Relaxed surfaces of La4IrCd6Sn6 (Im-3m)

Miller indices refer to the conventional cell with roughly a = 9.4 Å. A slab's termination, or an adsorbate's site, needn't be the most stable one. Unless it was free, the lattice is the bulk crystal's, which may come from another functional.

A (100) slab (18 Cd, 3 Ir, 12 La and 18 Sn atoms), relaxed in PBEsol with the first 17 atoms held:
51
Lattice="9.3768 0 0 0 9.3768 0 0 0 27.7362" pbc="T T F"
Cd 2.344 0 12.508
Cd 7.033 0 12.508
Sn 4.688 1.969 12.508
Cd 0 2.344 12.508
Sn 1.969 4.688 12.508
Ir 4.688 4.688 12.508
Sn 7.408 4.688 12.508
Cd 0 7.033 12.508
Sn 4.688 7.408 12.508
Sn 0 0 14.477
Cd 4.688 0 14.853
La 2.344 2.344 14.853
La 7.033 2.344 14.853
Cd 0 4.688 14.853
La 2.344 7.033 14.853
La 7.033 7.033 14.853
Sn 4.688 4.688 15.228
Sn 2.563 0 7.688
Sn 6.813 0 7.688
Sn 0 2.563 7.688
Sn 0 6.813 7.688
Cd 4.688 2.032 7.821
Cd 2.032 4.688 7.821
Cd 7.345 4.688 7.821
Cd 4.688 7.345 7.821
Ir 0 0 8.221
Sn 4.688 4.688 9.584
La 2.363 2.363 10.134
La 7.014 2.363 10.134
La 2.363 7.014 10.134
La 7.014 7.014 10.134
Cd 4.688 0 10.199
Cd 0 4.688 10.199
Sn 0 0 10.757
Ir 0 0 17.183
Sn 2.714 0 17.153
Sn 6.663 0 17.153
Sn 0 2.714 17.153
Sn 0 6.663 17.153
Cd 4.688 2.408 17.296
Cd 2.408 4.688 17.296
Cd 6.969 4.688 17.296
Cd 4.688 6.969 17.296
Sn 4.688 4.688 19.357
Cd 4.688 0 19.481
La 2.198 2.198 19.473
La 7.178 2.198 19.473
Cd 0 4.688 19.481
La 2.198 7.178 19.473
La 7.178 7.178 19.473
Sn 0 0 20.039

A (111) slab (24 Cd, 4 Ir, 16 La and 24 Sn atoms), relaxed in PBEsol with the first 34 atoms held:
68
Lattice="13.2608 0 0 6.6304 11.4842 0 0 0 25.3306" pbc="T T F"
Ir 6.63 3.828 10.527
Sn 13.261 5.436 11.664
Sn 11.338 8.766 11.664
Sn 15.184 8.766 11.664
La 0 0 11.88
Cd 3.315 0 11.88
La 6.63 0 11.88
Cd 9.946 0 11.88
Cd 1.658 2.871 11.88
Cd 11.603 2.871 11.88
La 3.315 5.742 11.88
La 9.946 5.742 11.88
Cd 4.973 8.613 11.88
Cd 8.288 8.613 11.88
Sn 4.707 2.718 12.097
Sn 8.553 2.718 12.097
Sn 6.63 6.048 12.097
Ir 13.261 7.656 13.234
Sn 1.923 1.11 14.37
Sn 11.338 1.11 14.37
Sn 6.63 9.264 14.37
Cd 4.973 0.957 14.587
Cd 8.288 0.957 14.587
Cd 3.315 3.828 14.587
La 6.63 3.828 14.587
Cd 9.946 3.828 14.587
La 13.261 3.828 14.587
Cd 4.973 6.699 14.587
Cd 8.288 6.699 14.587
La 9.946 9.57 14.587
La 16.576 9.57 14.587
Sn 11.338 6.546 14.804
Sn 15.184 6.546 14.804
Sn 13.261 9.877 14.804
Sn 6.63 1.861 8.646
Sn 4.927 4.811 8.646
Sn 8.334 4.811 8.646
Ir 0 0 9.139
La 3.347 1.933 9.14
La 9.913 1.933 9.14
Cd 11.415 4.846 9.143
Cd 15.107 4.846 9.143
Cd 9.904 7.463 9.143
Cd 16.618 7.463 9.143
La 6.63 7.619 9.14
Cd 11.75 10.66 9.143
Cd 14.772 10.66 9.143
Sn 13.261 2.567 9.172
Sn 8.854 10.2 9.172
Sn 17.668 10.2 9.172
La 13.261 7.656 9.412
Ir 0 0 15.732
La 13.261 7.656 17.045
Sn 6.63 1.544 17.151
Sn 4.653 4.97 17.151
Sn 8.608 4.97 17.151
La 3.261 1.883 17.317
La 10 1.883 17.317
Cd 11.671 4.722 17.293
Cd 14.851 4.722 17.293
La 6.63 7.719 17.317
Cd 9.924 7.747 17.293
Cd 16.597 7.747 17.293
Cd 11.514 10.5 17.293
Cd 15.007 10.5 17.293
Sn 13.261 1.967 17.693
Sn 8.334 10.501 17.693
Sn 18.188 10.501 17.693

A (110) slab (24 Cd, 4 Ir, 16 La and 24 Sn atoms), relaxed in PBEsol with the first 26 atoms held:
68
Lattice="9.3768 0 0 0 13.2608 0 0 0 28.9008" pbc="T T F"
Sn 1.969 0 12.793
Ir 4.688 0 12.793
Sn 7.408 0 12.793
La 2.344 3.315 12.793
La 7.033 3.315 12.793
Ir 0 6.63 12.793
Sn 2.719 6.63 12.793
Sn 6.657 6.63 12.793
La 2.344 9.946 12.793
La 7.033 9.946 12.793
Cd 0 1.658 14.45
Cd 4.688 4.973 14.45
Cd 4.688 8.288 14.45
Cd 0 11.603 14.45
Sn 4.688 1.923 14.716
Sn 0 4.707 14.716
Sn 0 8.553 14.716
Sn 4.688 11.338 14.716
La 2.344 0 16.108
La 7.033 0 16.108
Cd 2.344 3.315 16.108
Cd 7.033 3.315 16.108
La 2.344 6.63 16.108
La 7.033 6.63 16.108
Cd 2.344 9.946 16.108
Cd 7.033 9.946 16.108
Cd 4.688 1.869 7.837
Cd 4.688 11.392 7.837
Sn 0 1.556 8.235
Sn 4.688 4.917 8.195
Sn 4.688 8.344 8.195
Sn 0 11.704 8.235
Cd 2.278 3.292 9.278
Cd 7.099 3.292 9.278
Cd 2.278 9.968 9.278
Cd 7.099 9.968 9.278
La 2.573 0 9.643
La 6.804 0 9.643
La 2.231 6.63 9.617
La 7.145 6.63 9.617
Sn 0 4.627 10.815
Sn 0 8.634 10.815
Sn 4.688 2.059 10.954
Sn 4.688 11.201 10.954
Cd 0 1.624 11.178
Cd 4.688 5.009 11.158
Cd 4.688 8.252 11.158
Cd 0 11.637 11.178
Sn 0 2.044 17.44
Sn 0 11.217 17.44
Sn 4.688 4.509 17.533
Sn 4.688 8.752 17.533
Cd 0 5.086 17.821
Cd 0 8.175 17.821
Cd 4.688 1.526 17.973
Cd 4.688 11.735 17.973
Ir 4.688 6.63 18.947
Ir 0 0 18.972
Sn 2.574 0 19.5
Sn 6.803 0 19.5
La 2.24 3.249 19.451
La 7.136 3.249 19.451
Sn 2.167 6.63 19.527
Sn 7.21 6.63 19.527
La 2.24 10.011 19.451
La 7.136 10.011 19.451
Cd 0 5.058 20.944
Cd 0 8.203 20.944

A (411) slab (30 Cd, 5 Ir, 20 La and 30 Sn atoms), relaxed in PBEsol with the first 30 atoms held:
85
Lattice="13.2608 0 0 -6.6304 14.0652 0 0 0 26.4919" pbc="T T F"
Cd -3.315 7.033 11.489
La 0 7.033 11.489
Cd 3.315 7.033 11.489
La 6.63 7.033 11.489
Sn 4.707 1.313 11.953
Sn 8.553 1.313 11.953
Cd 1.658 1.563 12.042
Cd 11.603 1.563 12.042
Sn 0 10.283 12.24
Ir 6.63 3.126 12.594
La -3.315 10.158 12.594
La 3.315 10.158 12.594
Sn 6.63 10.033 12.948
Cd -1.658 4.688 13.147
Cd 1.658 4.688 13.147
Sn 4.707 4.939 13.235
Sn 8.553 4.939 13.235
Cd -3.315 13.284 13.699
La 0 13.284 13.699
Cd 3.315 13.284 13.699
La 6.63 13.284 13.699
Sn -1.923 7.564 14.163
Sn 1.923 7.564 14.163
Cd 4.973 7.814 14.252
Cd 8.288 7.814 14.252
Sn 0 2.469 14.45
La 3.315 2.344 14.804
La 9.946 2.344 14.804
Ir 0 9.377 14.804
Sn 6.63 2.219 15.158
Sn 6.63 11.181 7.836
La -3.465 11.766 8.224
La 3.465 11.766 8.224
Sn 0 11.7 8.412
Sn -2.194 6.758 8.725
Sn 2.194 6.758 8.725
Cd 5.026 6.434 8.813
Cd 8.235 6.434 8.813
La 0 0.202 9.225
Cd 3.313 0.771 9.3
Cd 9.948 0.771 9.3
Ir 0 5.576 9.272
La 6.63 0.958 9.357
Sn 4.896 9.265 9.612
Sn 8.365 9.265 9.612
Cd -1.647 9.487 9.689
Cd 1.647 9.487 9.689
Sn 6.63 4.081 9.833
La 3.375 3.929 10.307
La 9.886 3.929 10.307
Sn 0 3.299 10.371
Ir 6.63 11.165 10.606
Cd -1.58 12.509 10.851
Cd 1.58 12.509 10.851
Sn -4.593 12.761 11.11
Sn 4.593 12.761 11.11
Cd -5.022 10.931 15.387
Cd 5.022 10.931 15.387
Sn -1.94 11.195 15.362
Sn 1.94 11.195 15.362
La 6.63 5.365 15.801
La 0 5.426 15.897
Cd 3.294 5.461 15.851
Cd 9.967 5.461 15.851
Sn -4.624 13.897 16.548
Sn 4.624 13.897 16.548
Cd 5.048 0.034 16.614
Cd 8.213 0.034 16.614
Ir 0 1.521 16.805
La -3.191 8.654 16.994
La 3.191 8.654 16.994
Sn 6.63 8.662 16.98
Sn 0 8.297 17.534
Cd 4.795 3.261 17.599
Cd 8.466 3.261 17.599
Sn 1.849 3.148 17.775
Sn 11.412 3.148 17.775
La 0 11.387 17.892
Cd -3.316 11.743 18.055
Cd 3.316 11.743 18.055
La 6.63 11.884 18.087
Sn 4.817 6.177 18.378
Sn 8.444 6.177 18.378
Cd -1.838 5.981 18.487
Cd 1.838 5.981 18.487

A (332) slab (36 Cd, 6 Ir, 24 La and 36 Sn atoms), relaxed in PBEsol with the first 41 atoms held:
102
Lattice="13.2608 0 0 0 15.5497 0 0 0 27.3751" pbc="T T F"
Sn 1.923 9.075 11.558
Sn 11.338 9.075 11.558
La 0 6.361 11.818
Cd 3.315 6.361 11.818
La 6.63 6.361 11.818
Cd 9.946 6.361 11.818
Ir 6.63 14.136 11.818
Sn 1.923 3.647 12.078
Sn 11.338 3.647 12.078
Cd 4.973 3.534 12.318
Cd 8.288 3.534 12.318
Sn 0 0.367 12.658
La 3.315 0.707 12.818
La 9.946 0.707 12.818
Sn 6.63 1.046 12.978
Cd 1.658 13.429 13.318
Cd 11.603 13.429 13.318
Sn 4.707 13.316 13.558
Sn 8.553 13.316 13.558
Ir 0 2.827 13.817
La 0 10.602 13.817
Cd 3.315 10.602 13.817
La 6.63 10.602 13.817
Cd 9.946 10.602 13.817
Sn 4.707 7.888 14.077
Sn 8.553 7.888 14.077
Cd 1.658 7.775 14.317
Cd 11.603 7.775 14.317
Sn 6.63 4.608 14.657
La 3.315 4.948 14.817
La 9.946 4.948 14.817
Sn 0 5.287 14.977
Cd 4.973 2.12 15.317
Cd 8.288 2.12 15.317
Sn 1.923 2.007 15.557
Sn 11.338 2.007 15.557
Ir 6.63 7.068 15.817
La 0 14.843 15.817
Cd 3.315 14.843 15.817
La 6.63 14.843 15.817
Cd 9.946 14.843 15.817
Cd 3.305 13.172 7.819
Cd 9.956 13.172 7.819
La 0 13.026 7.854
Sn 1.722 10.397 7.957
Sn 11.539 10.397 7.957
La 6.63 13.516 8.113
Cd 4.876 10.644 8.345
Cd 8.385 10.644 8.345
Sn 0 7.775 8.542
La 3.379 7.727 8.803
La 9.882 7.727 8.803
Sn 6.63 8.359 8.752
Ir 6.63 5.824 9.119
Cd 1.502 5.086 9.239
Cd 11.759 5.086 9.239
Sn 4.391 4.599 9.347
Sn 8.869 4.599 9.347
Cd 3.283 1.991 9.825
Cd 9.977 1.991 9.825
La 6.63 2.095 9.807
La 0 2.215 10.044
Cd 1.631 14.96 9.951
Cd 11.629 14.96 9.951
Ir 0 10.092 10.118
Sn 4.704 14.975 10.061
Sn 8.557 14.975 10.061
Sn 6.63 11.68 10.722
La 3.263 12.041 10.81
La 9.997 12.041 10.81
Sn 0 12.54 11.049
Cd 4.956 9.224 11.321
Cd 8.305 9.224 11.321
Sn 2.049 12.178 15.986
Sn 11.211 12.178 15.986
Cd 5.073 12.019 16.359
Cd 8.187 12.019 16.359
Sn 0 8.716 16.831
La 3.266 9.252 16.918
La 9.995 9.252 16.918
Sn 6.63 9.357 17.094
Cd 1.758 6.351 17.333
Cd 11.503 6.351 17.333
Ir 0 11.309 17.283
La 0 3.48 17.581
Sn 4.791 6.382 17.749
Sn 8.469 6.382 17.749
Cd 3.348 3.603 17.812
La 6.63 3.645 17.799
Cd 9.913 3.603 17.812
Sn 4.684 0.865 18.199
Sn 8.577 0.865 18.199
Cd 1.607 0.675 18.349
Cd 11.653 0.675 18.349
La 3.273 13.396 18.823
Sn 6.63 13.366 18.803
La 9.988 13.396 18.823
Sn 0 13.448 19.095
Cd 5.086 10.744 19.188
Cd 8.175 10.744 19.188
Sn 1.458 10.704 19.547
Sn 11.803 10.704 19.547

A (321) slab (30 Cd, 5 Ir, 20 La and 30 Sn atoms), relaxed in PBEsol with the first 33 atoms held:
85
Lattice="8.1205 0 0 -2.7068 20.2562 0 0 0 27.8446" pbc="T T F"
Cd 6.767 9.043 11.679
Cd 4.06 14.107 11.679
Sn 1.137 3.689 11.78
Sn 4.277 17.131 12.105
La 4.06 2.17 12.306
La -1.353 12.298 12.306
Sn 1.137 7.466 12.506
Sn 6.984 0.651 12.832
Cd 1.353 10.49 12.932
Cd -1.353 15.554 12.932
Sn 4.277 5.368 13.233
Cd 6.767 3.617 13.559
La 4.06 8.681 13.559
Cd 1.353 13.745 13.559
La -1.353 18.809 13.559
Ir 2.707 18.809 13.559
Sn 3.844 11.995 13.885
Cd 1.353 1.809 14.185
Cd 6.767 6.873 14.185
Sn 1.137 16.711 14.286
Sn -1.137 9.897 14.611
La 1.353 5.064 14.812
La 4.06 15.192 14.812
Sn 3.844 0.232 15.013
Sn -1.137 13.673 15.338
Cd 4.06 3.255 15.438
Cd 1.353 8.32 15.438
Sn 4.277 18.39 15.739
La 6.767 1.447 16.065
Cd 4.06 6.511 16.065
La 1.353 11.575 16.065
Ir 5.414 11.575 16.065
Cd -1.353 16.639 16.065
Sn 1.35 15.047 7.862
Cd 4.115 9.76 8.011
Cd 6.728 4.983 8.081
Sn -1.322 20.069 8.229
La 3.934 12.968 8.523
Cd 0.786 17.922 8.494
La 1.376 3.11 8.592
Sn 1.438 6.348 8.686
Cd 6.768 8.017 8.737
Sn 6.643 11.006 9.033
Ir 0.06 13.103 9.047
Cd 3.896 1.078 9.242
Cd 3.923 16.175 9.176
Sn 4.203 4.237 9.504
La 1.386 9.46 9.743
Sn -1.663 14.817 9.848
La 3.903 19.489 9.926
Cd 6.66 2.497 10.189
Sn 4.202 7.751 10.252
Cd -1.473 17.77 10.327
Sn 1.731 12.535 10.86
Cd 1.271 0.767 11.019
Cd 4.211 10.769 11.011
La 6.795 5.762 11.081
La 1.338 15.956 11.12
Ir 2.63 5.767 11.155
Sn 1.038 19.23 11.413
Sn 6.527 4.773 16.553
Cd 1.329 14.824 16.625
Sn 3.8 9.496 16.678
Sn 1.681 2.474 16.851
Cd -1.375 19.815 16.859
La 1.412 18.11 17.182
La 6.659 8.107 17.344
Sn 3.831 13.367 17.503
Cd 4.081 1.025 18.047
Sn 1.316 6.484 18.088
Cd 4.068 16.401 18.155
Sn -1.013 11.185 18.329
Ir 0.342 3.965 18.482
La -1.415 14.37 18.499
La 3.652 4.321 18.591
Cd 1.372 9.433 18.647
Cd 4.136 19.616 18.639
Sn -1.455 17.734 18.994
Cd 3.873 7.651 19.091
Cd 1.425 12.773 19.146
Sn 6.272 2.477 19.429
Sn 1.393 15.746 19.419
La 4.242 10.924 19.45
Sn 6.666 5.533 19.663
La 1.109 1.521 19.752

A (211) slab (18 Cd, 3 Ir, 12 La and 18 Sn atoms), relaxed in PBEsol with the first 22 atoms held:
51
Lattice="8.1205 0 0 0 13.2608 0 0 0 26.6267" pbc="T T F"
Cd 4.06 4.973 10.997
Cd 4.06 8.288 10.997
Sn 3.844 1.923 11.151
Sn 3.844 11.338 11.151
Sn 6.55 6.63 11.648
La 6.767 3.315 11.954
La 6.767 9.946 11.954
Sn 6.984 0 12.261
Sn 1.57 4.707 12.758
Sn 1.57 8.553 12.758
Cd 1.353 1.658 12.911
Cd 1.353 11.603 12.911
La 4.06 0 13.868
Cd 4.06 3.315 13.868
Ir 0 6.63 13.868
La 4.06 6.63 13.868
Cd 4.06 9.946 13.868
Cd 6.767 1.658 14.825
Cd 6.767 11.603 14.825
Sn 6.55 4.707 14.979
Sn 6.55 8.553 14.979
Sn 1.137 0 15.476
Sn 4.525 0 7.714
La 4.077 3.164 8.201
La 4.077 10.097 8.201
Sn 4.281 6.63 8.392
Sn 6.943 1.683 8.74
Sn 6.943 11.577 8.74
Cd 6.694 4.906 9.09
Cd 6.694 8.355 9.09
Cd 1.256 3.362 9.849
Cd 1.256 9.899 9.849
La 1.484 0 9.889
La 1.321 6.63 10.184
Ir 5.35 0 10.305
La 1.362 3.385 15.764
La 1.362 9.875 15.764
Sn 1.707 6.63 16.01
Sn 4.314 1.829 16.852
Cd 4.184 4.941 16.888
Cd 4.184 8.32 16.888
Sn 4.314 11.431 16.852
La 7.039 6.63 17.478
Ir 2.508 0 17.613
Cd 6.821 3.272 17.672
Cd 6.821 9.989 17.672
La 7.071 0 17.838
Cd 1.618 5.105 18.709
Cd 1.618 8.156 18.709
Sn 1.435 2.095 18.838
Sn 1.435 11.166 18.838

A (332) slab (36 Cd, 6 Ir, 24 La and 36 Sn atoms), relaxed in PBEsol with the first 37 atoms held:
102
Lattice="13.2608 0 0 0 15.5497 0 0 0 27.2951" pbc="T T F"
Cd 4.973 2.12 11.478
Cd 8.288 2.12 11.478
Sn 0 14.503 11.818
La 3.315 14.843 11.978
La 9.946 14.843 11.978
Sn 6.63 15.182 12.138
Cd 1.658 12.016 12.478
Cd 11.603 12.016 12.478
Sn 4.707 11.903 12.718
Sn 8.553 11.903 12.718
Ir 0 1.414 12.978
La 0 9.188 12.978
Cd 3.315 9.188 12.978
La 6.63 9.188 12.978
Cd 9.946 9.188 12.978
Sn 4.707 6.474 13.238
Sn 8.553 6.474 13.238
Cd 1.658 6.361 13.478
Cd 11.603 6.361 13.478
Sn 6.63 3.195 13.817
La 3.315 3.534 13.977
La 9.946 3.534 13.977
Sn 0 3.873 14.137
Cd 4.973 0.707 14.477
Cd 8.288 0.707 14.477
Sn 1.923 0.594 14.717
Sn 11.338 0.594 14.717
Ir 6.63 5.654 14.977
La 0 13.429 14.977
Cd 3.315 13.429 14.977
La 6.63 13.429 14.977
Cd 9.946 13.429 14.977
Sn 1.923 10.715 15.237
Sn 11.338 10.715 15.237
Cd 4.973 10.602 15.477
Cd 8.288 10.602 15.477
Sn 0 7.435 15.817
Sn 0 6.17 7.909
La 3.322 6.402 8.036
La 9.938 6.402 8.036
Sn 6.63 6.181 8.134
Cd 1.757 3.539 8.501
Cd 11.504 3.539 8.501
Sn 4.893 3.503 8.595
Sn 8.368 3.503 8.595
Cd 3.295 0.671 8.936
Cd 9.966 0.671 8.936
La 6.63 0.594 8.995
Sn 4.889 13.376 9.092
Sn 8.371 13.376 9.092
La 0 0.801 9.293
Ir 0 8.34 9.417
Cd 1.716 13.43 9.49
Cd 11.545 13.43 9.49
Sn 6.63 10.522 9.584
La 3.337 10.59 9.934
La 9.924 10.59 9.934
Sn 0 10.93 9.926
Cd 5.138 7.849 10.333
Cd 8.123 7.849 10.333
Sn 2.079 7.641 10.753
Sn 11.181 7.641 10.753
Cd 3.356 4.892 10.94
Cd 9.905 4.892 10.94
La 0 4.905 10.999
La 6.63 4.975 11.231
Ir 6.63 12.774 11.18
Sn 1.966 2.256 11.311
Sn 11.295 2.256 11.311
La 3.286 7.809 16.047
La 9.975 7.809 16.047
Sn 6.63 8.128 16.095
Cd 1.642 4.986 16.492
Cd 11.618 4.986 16.492
Sn 4.638 4.835 16.595
Sn 8.623 4.835 16.595
La 0 2.093 16.799
Ir 0 9.855 16.781
La 6.63 2.192 17.028
Cd 3.251 2.196 17.129
Cd 10.01 2.196 17.129
Sn 4.429 15.126 17.438
Sn 8.832 15.126 17.438
Cd 1.524 14.702 17.527
Cd 11.737 14.702 17.527
Ir 6.63 13.863 17.679
La 3.344 12.009 18.017
La 9.917 12.009 18.017
Sn 6.63 11.342 18.097
Sn 0 12.076 18.414
Cd 4.876 9.055 18.588
Cd 8.385 9.055 18.588
La 6.63 6.139 18.662
Sn 1.77 9.322 18.891
Sn 11.491 9.322 18.891
Cd 3.308 6.422 19.037
Cd 9.952 6.422 19.037
La 0 6.675 18.954
Sn 1.599 3.813 19.205
Sn 11.662 3.813 19.205
Cd 4.696 3.634 19.488
Cd 8.565 3.634 19.488

A (321) slab (30 Cd, 5 Ir, 20 La and 30 Sn atoms), relaxed in PBEsol with the first 29 atoms held:
85
Lattice="8.1205 0 0 -2.7068 20.2562 0 0 0 28.5714" pbc="T T F"
Sn 3.844 11.995 12.105
Cd 1.353 1.809 12.406
Cd 6.767 6.873 12.406
Sn 1.137 16.711 12.506
Sn -1.137 9.897 12.832
La 1.353 5.064 13.033
La 4.06 15.192 13.033
Sn 3.844 0.232 13.233
Sn -1.137 13.673 13.559
Cd 4.06 3.255 13.659
Cd 1.353 8.32 13.659
Sn 4.277 18.39 13.96
La 6.767 1.447 14.286
Cd 4.06 6.511 14.286
La 1.353 11.575 14.286
Ir 5.414 11.575 14.286
Cd -1.353 16.639 14.286
Sn 6.55 4.76 14.611
Cd 1.353 14.83 14.912
Cd -1.353 19.894 14.912
Sn 3.844 9.477 15.013
Sn 1.57 2.662 15.338
La 6.767 7.958 15.539
La 1.353 18.086 15.539
Sn 3.844 13.253 15.739
Sn 1.57 6.439 16.065
Cd 4.06 1.085 16.165
Cd 4.06 16.277 16.165
Sn -1.137 11.155 16.466
Sn 4.151 4.572 8.013
La 3.833 19.508 8.331
Sn 4.142 7.647 8.575
Cd 6.746 2.536 8.724
Cd -1.448 17.841 8.65
Sn 1.431 12.786 8.933
Cd 3.653 10.678 9.209
Cd 1.277 0.708 9.287
La 6.98 5.809 9.255
La 1.351 16.08 9.333
Sn 1.029 19.266 9.58
Sn 1.195 3.581 9.76
Ir 2.619 5.764 9.789
Cd 6.618 8.998 9.884
Cd 3.907 14.066 9.941
Sn 4.217 17.082 10.303
La 4.088 2.132 10.51
Sn 1.1 7.704 10.597
La -1.46 12.245 10.619
Cd -1.416 15.488 10.936
Cd 1.309 10.588 11.035
Sn 6.962 0.626 11.142
Sn 4.434 5.312 11.543
Cd 1.298 13.757 11.747
Cd 6.861 3.591 11.75
La 4.043 8.696 11.814
La -1.391 18.77 11.788
Ir 2.67 18.802 11.829
Ir 0.08 4.351 16.695
La 4.007 4.361 16.783
Cd 3.977 19.548 16.775
Cd 1.367 9.418 16.877
La -1.348 14.48 16.866
Sn -1.63 17.794 17.174
Sn 6.554 2.404 17.596
Cd 4.154 7.623 17.64
Cd 1.381 12.598 17.589
Sn 1.663 15.618 17.636
La 4.132 10.854 17.932
La 1.244 0.817 18.049
Sn 6.633 5.892 18.351
Cd 6.869 9.059 18.645
Cd 3.956 14.006 18.714
Sn 1.264 19.266 18.903
Cd 3.986 2.111 19.155
Sn 1.243 3.872 19.194
Ir -0.06 16.817 19.197
La 1.322 7.103 19.272
Cd -1.115 12.283 19.305
La 3.964 17.321 19.305
Cd 6.57 0.291 19.68
Sn 1.229 10.449 19.732
Cd 4.086 5.229 19.766
Sn -1.972 15.093 20.274
La 1.068 14.501 20.476
Sn -1.319 18.723 20.509

A (431) slab (36 Cd, 6 Ir, 24 La and 36 Sn atoms), relaxed in PBEsol with the first 38 atoms held:
102
Lattice="8.1205 0 0 2.7068 27.6045 0 0 0 26.6736" pbc="T T F"
La 6.767 0.531 11.498
Cd 1.353 7.432 11.498
La 4.06 14.333 11.498
Cd 6.767 21.234 11.498
Sn 6.984 12.773 11.884
Cd 4.06 5.574 11.958
Cd 4.06 26.277 11.958
Sn 6.55 3.801 12.123
Sn 9.257 19.589 12.178
La 1.353 10.617 12.417
Ir 5.414 10.617 12.417
La 6.767 24.419 12.417
Sn 1.57 1.646 12.656
Sn 4.277 17.433 12.712
Cd 6.767 15.66 12.877
Cd 9.474 22.561 12.877
Sn 3.844 8.462 12.951
Cd 4.06 0 13.337
La 6.767 6.901 13.337
Cd 1.353 13.802 13.337
La 4.06 20.703 13.337
Sn 1.57 5.341 13.723
Cd 6.767 18.845 13.797
Cd 9.474 25.747 13.797
Sn 3.844 12.157 14.017
Sn 3.844 23.974 13.962
La 4.06 3.185 14.256
Ir 8.121 3.185 14.256
La 9.474 16.987 14.256
Sn 6.984 21.818 14.495
Sn 6.984 10.001 14.551
Cd 1.353 8.228 14.716
Cd 4.06 15.129 14.716
Sn 6.55 1.03 14.79
Cd 4.06 6.37 15.176
La 6.767 13.271 15.176
Cd 9.474 20.173 15.176
La 4.06 27.074 15.176
La 4.363 0.947 7.84
Sn 7.428 0.36 7.95
Cd 4.326 22.4 8.08
Cd 4.082 13.889 8.401
Sn 1.84 18.645 8.353
Cd 6.758 20.711 8.526
Sn 1.272 6.812 8.655
La 4.003 25.537 8.73
Sn 4.101 4.728 8.946
Sn 4.174 16.818 8.889
Sn 6.962 23.868 8.901
Ir 8.294 26.211 8.903
La 6.537 11.491 9.022
Cd 6.566 2.967 9.199
Cd 1.281 9.778 9.204
Cd 6.858 14.733 9.458
La 9.574 21.744 9.601
Cd 1.476 1.116 9.687
La 4.101 8.07 9.737
Cd 9.39 12.955 9.78
Cd 6.73 6.018 9.877
Sn 4.204 19.95 9.961
Sn 3.699 11.23 10.233
La 6.929 18.03 10.448
Sn 6.454 27.021 10.522
La 1.283 4.24 10.71
Sn 6.994 8.957 10.824
Ir 2.543 17.903 10.843
Sn 9.71 24.85 10.804
Cd 4.034 2.428 10.916
Sn 9.222 15.737 10.97
Cd 4.188 23.078 11.024
Sn 7.047 25.659 15.487
Sn 6.387 16.612 15.614
Cd 3.88 18.383 15.71
Sn 6.52 4.823 15.837
Cd 1.449 11.447 15.754
Ir 5.556 23.528 15.897
La 4.171 9.609 15.96
La 9.335 23.398 16.165
Sn 1.708 2.527 16.412
Sn 1.623 14.348 16.547
Sn 3.987 21.425 16.709
Cd 6.797 7.771 16.761
Cd 4.153 0.822 16.943
La 1.281 5.659 16.9
Cd 4.084 12.854 17.026
La 6.753 19.431 17.113
Cd 9.452 26.658 17.253
Cd 4.115 4.034 17.465
Ir 7.802 15.755 17.528
Sn 1.369 8.903 17.598
Cd 7.256 10.958 17.553
Sn 9.566 17.716 17.646
La 6.979 2.297 17.67
Sn 3.784 24.575 17.795
Sn 4.071 7.033 18.017
La 4.357 15.969 18.025
Cd 9.513 20.746 18.116
Sn 6.65 22.472 18.213
Cd 1.345 0.015 18.295
Sn 6.616 13.643 18.544
La 6.667 25.555 18.623
Cd 3.945 19.117 18.741

A (431) slab (36 Cd, 6 Ir, 24 La and 36 Sn atoms), relaxed in PBEsol with the first 41 atoms held:
102
Lattice="8.1205 0 0 2.7068 27.6045 0 0 0 26.2875" pbc="T T F"
Cd 6.767 2.123 11.112
La 1.353 9.025 11.112
Cd 4.06 15.926 11.112
La 6.767 22.827 11.112
Sn 4.277 7.464 11.498
Cd 1.353 0.265 11.571
Cd 9.474 20.969 11.571
Sn 6.55 26.097 11.737
Sn 6.55 14.28 11.792
Ir 2.707 5.309 12.031
La 6.767 5.309 12.031
La 4.06 19.111 12.031
Sn 1.57 12.125 12.326
Sn 9.691 23.942 12.27
Cd 4.06 10.352 12.491
Cd 6.767 17.253 12.491
Sn 1.137 3.153 12.565
La 4.06 1.593 12.951
Cd 6.767 8.494 12.951
La 9.474 15.395 12.951
Cd 4.06 22.296 12.951
Sn 6.984 0.032 13.337
Cd 4.06 13.537 13.41
Cd 6.767 20.438 13.41
Sn 1.137 6.848 13.631
Sn 9.257 18.665 13.576
La 6.767 11.679 13.87
La 4.06 25.481 13.87
Ir 8.121 25.481 13.87
Sn 4.277 16.51 14.109
Sn 4.277 4.693 14.165
Cd 6.767 2.92 14.33
Cd 1.353 9.821 14.33
Sn 6.55 23.326 14.403
Cd 1.353 1.062 14.79
La 4.06 7.963 14.79
Cd 6.767 14.864 14.79
La 9.474 21.765 14.79
Cd 6.767 6.105 15.249
Cd 1.353 13.006 15.249
Sn 4.277 20.205 15.176
Sn 7.033 22.6 7.727
Cd 1.375 8.626 8.009
Sn 7.132 13.357 8.043
Cd 3.737 15.636 8.199
Sn 6.731 1.484 8.27
La 9.084 20.161 8.264
Sn 1.372 11.547 8.464
La 3.826 6.201 8.628
Sn 4.02 18.565 8.602
Ir 5.915 20.425 8.745
Cd 6.244 25.191 8.72
Sn 4.031 27.192 8.674
Cd 6.695 4.488 8.807
Cd 4.139 9.44 9.055
La 6.728 16.496 9.207
Cd 9.52 23.227 9.286
La 1.406 2.837 9.385
Cd 6.67 7.661 9.4
Cd 4.013 0.732 9.53
Sn 9.466 14.668 9.526
Sn 3.831 21.704 9.733
Sn 0.987 5.964 9.858
La 4.153 12.761 10.037
La 9.357 26.495 10.316
Sn 4.304 3.673 10.446
Cd 9.71 17.645 10.38
Ir 7.95 12.55 10.504
Cd 3.965 24.652 10.532
Sn 6.469 10.432 10.592
Sn 7.17 19.41 10.692
Sn 3.774 11.23 15.36
Sn 6.528 27.106 15.354
La 1.372 4.288 15.567
Ir 2.77 18.098 15.557
La 6.681 18.082 15.786
Sn 7.144 9.035 15.936
Sn 9.828 24.849 16.036
Sn 9.34 16.034 16.333
Cd 4.063 2.519 16.42
Cd 4.16 23.097 16.526
La 6.662 0.442 16.586
La 4.044 14.173 16.706
Cd 1.448 7.322 16.788
Cd 6.728 21.351 16.872
Cd 4.11 5.602 17.094
Cd 4.092 26.336 17.074
Ir 5.344 10.351 17.196
Sn 6.853 12.5 17.234
La 6.974 24.641 17.312
Sn 6.63 3.841 17.36
Sn 9.197 19.28 17.449
La 1.471 10.591 17.575
Sn 1.363 1.746 17.681
Cd 6.771 15.491 17.764
Sn 3.99 17.19 17.872
Cd 9.475 22.34 17.881
Sn 3.862 8.462 18.252
Cd 9.363 13.762 18.301
La 3.95 20.275 18.301
Cd 3.845 0.144 18.405
La 6.721 7.033 18.371
